Relaxed surfaces of IrAl (Pm-3m)

Miller indices refer to the conventional cell with roughly a = 3.0 Å. A slab's termination, or an adsorbate's site, needn't be the most stable one. Unless it was free, the lattice is the bulk crystal's, which may come from another functional.

A (320) slab (30 Al and 30 Ir atoms), relaxed in r2SCAN:
60
Lattice="5.9859 0 0 0 10.7912 0 0 0 26.7714" pbc="T T F"
Al 1.496 10.615 7.341
Ir 3.063 1.712 7.747
Ir 5.916 1.712 7.747
Al 1.496 3.7 7.884
Al 4.489 3.835 7.893
Ir 0.032 5.759 8.503
Ir 2.961 5.759 8.503
Al 1.496 7.835 8.687
Al 4.489 7.813 8.674
Ir 3.003 9.861 9.214
Ir 5.975 9.861 9.214
Al 1.496 1.229 9.659
Al 4.489 1.15 9.662
Ir 2.996 3.285 10.139
Ir 5.983 3.285 10.139
Al 4.489 5.385 10.444
Al 1.496 5.369 10.468
Ir 0 7.465 10.922
Ir 2.993 7.465 10.922
Al 1.496 9.532 11.24
Al 4.489 9.52 11.285
Ir 0 0.805 11.758
Ir 2.993 0.805 11.758
Al 1.496 2.895 12.144
Al 4.489 2.891 12.143
Ir 2.995 4.978 12.555
Ir 5.984 4.978 12.555
Al 1.496 7.063 12.948
Al 4.489 7.063 12.95
Ir 0 9.131 13.386
Ir 2.993 9.131 13.386
Al 1.496 0.408 13.821
Al 4.489 0.408 13.824
Ir 0.002 2.493 14.216
Ir 2.991 2.493 14.216
Al 1.496 4.579 14.629
Al 4.489 4.576 14.627
Ir 0 6.666 15.014
Ir 2.993 6.666 15.014
Al 1.496 8.742 15.487
Al 4.489 8.731 15.531
Ir 0 0.006 15.849
Ir 2.993 0.006 15.849
Al 1.496 2.086 16.327
Al 4.489 2.102 16.303
Ir 0.003 4.186 16.632
Ir 2.99 4.186 16.632
Al 4.489 6.241 17.112
Al 1.496 6.321 17.109
Ir 0.01 8.401 17.558
Ir 2.982 8.401 17.558
Al 1.496 10.449 18.098
Al 4.489 10.427 18.085
Ir 3.025 1.712 18.269
Ir 5.954 1.712 18.269
Al 1.496 3.636 18.878
Al 4.489 3.771 18.887
Ir 0.07 5.759 19.025
Ir 2.923 5.759 19.025
Al 4.489 7.647 19.431

A (320) slab (15 Al and 15 Ir atoms), relaxed in r2SCAN with the first 12 atoms held:
30
Lattice="2.9929 0 0 0 10.7912 0 0 0 26.3563" pbc="T T F"
Ir 0 7.471 10.895
Al 1.496 9.546 11.31
Ir 0 0.83 11.726
Al 1.496 2.905 12.141
Ir 0 4.981 12.556
Al 1.496 7.056 12.971
Ir 0 9.131 13.386
Al 1.496 0.415 13.801
Ir 0 2.49 14.216
Al 1.496 4.566 14.631
Ir 0 6.641 15.046
Al 1.496 8.716 15.461
Al 1.496 10.625 7.266
Ir 0 1.734 7.697
Al 1.496 3.806 7.818
Ir 0 5.751 8.49
Al 1.496 7.781 8.687
Ir 0 9.856 9.189
Al 1.496 1.241 9.653
Ir 0 3.298 10.121
Al 1.496 5.385 10.451
Ir 0 0.011 15.822
Al 1.496 2.085 16.315
Ir 0 4.175 16.64
Al 1.496 6.326 17.179
Ir 0 8.398 17.469
Al 1.496 10.375 18.089
Ir 0 1.671 18.258
Al 1.496 3.662 18.861
Ir 0 5.667 19.009

A (100) slab (10 Al and 10 Ir atoms), relaxed in r2SCAN:
20
Lattice="4.2327 0 0 0 4.2327 0 0 0 29.2847" pbc="T T F"
Al 2.116 0 7.377
Ir 0 0 8.676
Ir 2.116 2.116 8.676
Al 0 2.116 10.005
Al 2.116 0 10.143
Ir 0 0 11.668
Ir 2.116 2.116 11.668
Al 2.116 0 13.137
Al 0 2.116 13.12
Ir 0 0 14.642
Ir 2.116 2.116 14.642
Al 0 2.116 16.148
Al 2.116 0 16.165
Ir 0 0 17.616
Ir 2.116 2.116 17.616
Al 0 2.116 19.142
Al 2.116 0 19.28
Ir 0 0 20.609
Ir 2.116 2.116 20.609
Al 0 2.116 21.907

A (210) slab (12 Al and 12 Ir atoms), relaxed in r2SCAN with the first 10 atoms held:
24
Lattice="2.9929 0 0 0 6.6924 0 0 0 29.7126" pbc="T T F"
Ir 0 0 11.845
Al 1.496 2.008 12.514
Ir 0 4.015 13.183
Al 1.496 6.023 13.852
Ir 0 1.338 14.522
Al 1.496 3.346 15.191
Ir 0 5.354 15.86
Al 1.496 0.669 16.529
Ir 0 2.677 17.199
Al 1.496 4.685 17.868
Al 1.496 6.209 7.281
Ir 0 1.334 7.944
Al 1.496 3.303 8.357
Ir 0 5.254 9.119
Al 1.496 0.658 9.839
Ir 0 2.677 10.54
Al 1.496 4.672 11.148
Ir 0 0.003 18.49
Al 1.496 2.018 19.272
Ir 0 4.045 19.813
Al 1.496 6.107 20.566
Ir 0 1.419 21.183
Al 1.496 3.322 21.978
Ir 0 5.3 22.332
